Relaxed structures: SrPtTeO6

Biaxial strain was applied to SrPtTeO6 in the (0001) plane. Positive strain is tensile. Indices refer to the conventional cell of the ordered crystal (P312). The atoms and the rest of the lattice relaxed, so that the only stress is the imposed one.

SrPtTeO6 (P312), relaxed in vdW-DF3-opt1 (Quantum ESPRESSO):
{"group": "P312", "cell": {"a": 5.266, "c": 5.318}, "sites": [["O", "6l", 0.3701, 0.0043, 0.705], ["Pt", "1d", "1/3", "2/3", 0.5], ["Sr", "1a", 0, 0, 0], ["Te", "1f", "2/3", "1/3", 0.5]]}

SrPtTeO6 (P312), relaxed in r2SCAN+D3(BJ) (our DFT code):
{"group": "P312", "cell": {"a": 5.223, "c": 5.361}, "sites": [["O", "6l", 0.3734, 0.01, 0.7013], ["Pt", "1d", "1/3", "2/3", 0.5], ["Sr", "1a", 0, 0, 0], ["Te", "1f", "2/3", "1/3", 0.5]]}

SrPtTeO6 (P312), -1.5% biaxial strain in the (0001) plane, relaxed in r2SCAN (our DFT code):
{"group": "P312", "cell": {"a": 5.153, "c": 5.494}, "sites": [["O", "6l", 0.3711, 0.0099, 0.6988], ["Pt", "1d", "1/3", "2/3", 0.5], ["Sr", "1a", 0, 0, 0], ["Te", "1f", "2/3", "1/3", 0.5]]}

SrPtTeO6 (P312), -1.5% biaxial strain in the (0001) plane, relaxed in PBEsol (our DFT code):
{"group": "P312", "cell": {"a": 5.156, "c": 5.456}, "sites": [["O", "6l", 0.3691, 0.0067, 0.701], ["Pt", "1d", "1/3", "2/3", 0.5], ["Sr", "1a", 0, 0, 0], ["Te", "1f", "2/3", "1/3", 0.5]]}

SrPtTeO6 (P312), -1.5% biaxial strain in the (0001) plane, relaxed in LDA (GPAW):
{"group": "P312", "cell": {"a": 5.091, "c": 5.375}, "sites": [["O", "6l", 0.3694, 0.007, 0.7004], ["Pt", "1d", "1/3", "2/3", 0.5], ["Sr", "1a", 0, 0, 0], ["Te", "1f", "2/3", "1/3", 0.5]]}

SrPtTeO6 (P312), -1.5% biaxial strain in the (0001) plane, relaxed in vdW-DF3-opt1 (Quantum ESPRESSO):
{"group": "P312", "cell": {"a": 5.187, "c": 5.414}, "sites": [["O", "6l", 0.3682, 0.0046, 0.7038], ["Pt", "1d", "1/3", "2/3", 0.5], ["Sr", "1a", 0, 0, 0], ["Te", "1f", "2/3", "1/3", 0.5]]}

SrPtTeO6 (P312), -1.5% biaxial strain in the (0001) plane, relaxed in r2SCAN+D3(BJ) (our DFT code):
{"group": "P312", "cell": {"a": 5.144, "c": 5.453}, "sites": [["O", "6l", 0.3711, 0.0099, 0.7002], ["Pt", "1d", "1/3", "2/3", 0.5], ["Sr", "1a", 0, 0, 0], ["Te", "1f", "2/3", "1/3", 0.5]]}

SrPtTeO6 (P312), -3% biaxial strain in the (0001) plane, relaxed in r2SCAN (our DFT code):
{"group": "P312", "cell": {"a": 5.075, "c": 5.584}, "sites": [["O", "6l", 0.3685, 0.0099, 0.6979], ["Pt", "1d", "1/3", "2/3", 0.5], ["Sr", "1a", 0, 0, 0], ["Te", "1f", "2/3", "1/3", 0.5]]}

SrPtTeO6 (P312), -3% biaxial strain in the (0001) plane, relaxed in PBEsol (our DFT code):
{"group": "P312", "cell": {"a": 5.077, "c": 5.547}, "sites": [["O", "6l", 0.3667, 0.007, 0.7002], ["Pt", "1d", "1/3", "2/3", 0.5], ["Sr", "1a", 0, 0, 0], ["Te", "1f", "2/3", "1/3", 0.5]]}

SrPtTeO6 (P312), -3% biaxial strain in the (0001) plane, relaxed in LDA (GPAW):
{"group": "P312", "cell": {"a": 5.013, "c": 5.471}, "sites": [["O", "6l", 0.3669, 0.0072, 0.6994], ["Pt", "1d", "1/3", "2/3", 0.5], ["Sr", "1a", 0, 0, 0], ["Te", "1f", "2/3", "1/3", 0.5]]}

SrPtTeO6 (P312), -3% biaxial strain in the (0001) plane, relaxed in vdW-DF3-opt1 (Quantum ESPRESSO):
{"group": "P312", "cell": {"a": 5.108, "c": 5.512}, "sites": [["O", "6l", 0.3659, 0.0049, 0.7028], ["Pt", "1d", "1/3", "2/3", 0.5], ["Sr", "1a", 0, 0, 0], ["Te", "1f", "2/3", "1/3", 0.5]]}

SrPtTeO6 (P312), -3% biaxial strain in the (0001) plane, relaxed in r2SCAN+D3(BJ) (our DFT code):
{"group": "P312", "cell": {"a": 5.066, "c": 5.546}, "sites": [["O", "6l", 0.3685, 0.01, 0.6992], ["Pt", "1d", "1/3", "2/3", 0.5], ["Sr", "1a", 0, 0, 0], ["Te", "1f", "2/3", "1/3", 0.5]]}

SrPtTeO6 (P312), -4.5% biaxial strain in the (0001) plane, relaxed in r2SCAN (our DFT code):
{"group": "P312", "cell": {"a": 4.996, "c": 5.674}, "sites": [["O", "6l", 0.3655, 0.01, 0.6971], ["Pt", "1d", "1/3", "2/3", 0.5], ["Sr", "1a", 0, 0, 0], ["Te", "1f", "2/3", "1/3", 0.5]]}

SrPtTeO6 (P312), -4.5% biaxial strain in the (0001) plane, relaxed in PBEsol (our DFT code):
{"group": "P312", "cell": {"a": 4.999, "c": 5.639}, "sites": [["O", "6l", 0.364, 0.0072, 0.6994], ["Pt", "1d", "1/3", "2/3", 0.5], ["Sr", "1a", 0, 0, 0], ["Te", "1f", "2/3", "1/3", 0.5]]}

SrPtTeO6 (P312), -4.5% biaxial strain in the (0001) plane, relaxed in LDA (GPAW):
{"group": "P312", "cell": {"a": 4.936, "c": 5.566}, "sites": [["O", "6l", 0.3641, 0.0074, 0.6985], ["Pt", "1d", "1/3", "2/3", 0.5], ["Sr", "1a", 0, 0, 0], ["Te", "1f", "2/3", "1/3", 0.5]]}

SrPtTeO6 (P312), -4.5% biaxial strain in the (0001) plane, relaxed in vdW-DF3-opt1 (Quantum ESPRESSO):
{"group": "P312", "cell": {"a": 5.029, "c": 5.609}, "sites": [["O", "6l", 0.3633, 0.0052, 0.7018], ["Pt", "1d", "1/3", "2/3", 0.5], ["Sr", "1a", 0, 0, 0], ["Te", "1f", "2/3", "1/3", 0.5]]}

SrPtTeO6 (P312), -4.5% biaxial strain in the (0001) plane, relaxed in r2SCAN+D3(BJ) (our DFT code):
{"group": "P312", "cell": {"a": 4.987, "c": 5.639}, "sites": [["O", "6l", 0.3655, 0.01, 0.6983], ["Pt", "1d", "1/3", "2/3", 0.5], ["Sr", "1a", 0, 0, 0], ["Te", "1f", "2/3", "1/3", 0.5]]}

SrPtTeO6 (P312), -4.5% biaxial strain in the (0001) plane, other dimensions held, relaxed in r2SCAN (our DFT code):
{"group": "P312", "cell": {"a": 4.996, "c": 5.404}, "sites": [["O", "6l", 0.368, 0.01, 0.7049], ["Pt", "1d", "1/3", "2/3", 0.5], ["Sr", "1a", 0, 0, 0], ["Te", "1f", "2/3", "1/3", 0.5]]}

SrPtTeO6 (P312), -4.5% biaxial strain in the (0001) plane, other dimensions held, relaxed in PBEsol (our DFT code):
{"group": "P312", "cell": {"a": 4.999, "c": 5.365}, "sites": [["O", "6l", 0.3666, 0.0073, 0.7075], ["Pt", "1d", "1/3", "2/3", 0.5], ["Sr", "1a", 0, 0, 0], ["Te", "1f", "2/3", "1/3", 0.5]]}

SrPtTeO6 (P312), -4.5% biaxial strain in the (0001) plane, other dimensions held, relaxed in LDA (GPAW):
{"group": "P312", "cell": {"a": 4.936, "c": 5.28}, "sites": [["O", "6l", 0.3671, 0.0074, 0.7071], ["Pt", "1d", "1/3", "2/3", 0.5], ["Sr", "1a", 0, 0, 0], ["Te", "1f", "2/3", "1/3", 0.5]]}

SrPtTeO6 (P312), -4.5% biaxial strain in the (0001) plane, other dimensions held, relaxed in vdW-DF3-opt1 (Quantum ESPRESSO):
{"group": "P312", "cell": {"a": 5.029, "c": 5.317}, "sites": [["O", "6l", 0.3664, 0.0052, 0.7106], ["Pt", "1d", "1/3", "2/3", 0.5], ["Sr", "1a", 0, 0, 0], ["Te", "1f", "2/3", "1/3", 0.5]]}

SrPtTeO6 (P312), -4.5% biaxial strain in the (0001) plane, other dimensions held, relaxed in r2SCAN+D3(BJ) (our DFT code):
{"group": "P312", "cell": {"a": 4.987, "c": 5.361}, "sites": [["O", "6l", 0.3682, 0.01, 0.7065], ["Pt", "1d", "1/3", "2/3", 0.5], ["Sr", "1a", 0, 0, 0], ["Te", "1f", "2/3", "1/3", 0.5]]}
